Relaxed surfaces of SeO2 (P212121)

Miller indices refer to the conventional cell with roughly a = 5.5 Å, b = 4.4 Å, c = 7.2 Å. A slab's termination, or an adsorbate's site, needn't be the most stable one. Unless it was free, the lattice is the bulk crystal's, which may come from another functional.

A (100) slab (16 O and 8 Se atoms), relaxed in r2SCAN+rVV10:
24
Lattice="4.245 0 0 0 7.2191 0 0 0 24.0475" pbc="T T F"
O 0.854 1.42 7.028
Se 2.084 2.691 7.011
O 1.345 4.025 7.547
O 3.435 6.839 7.907
O 2.974 2.228 8.518
Se 4.194 0.853 8.582
Se 0.044 4.525 9.772
O 1.244 5.832 9.905
O 0.753 3.216 10.41
O 2.886 0.385 10.798
O 3.367 4.992 11.328
Se 2.172 6.308 11.457
Se 2.073 2.699 12.59
O 0.878 1.382 12.719
O 1.359 3.995 13.249
O 3.492 6.825 13.637
O 3.001 2.223 14.142
Se 4.201 0.915 14.276
Se 0.051 4.462 15.466
O 1.271 5.837 15.529
O 0.81 3.23 16.14
O 2.9 0.416 16.501
O 3.391 5.03 17.02
Se 2.16 6.3 17.037
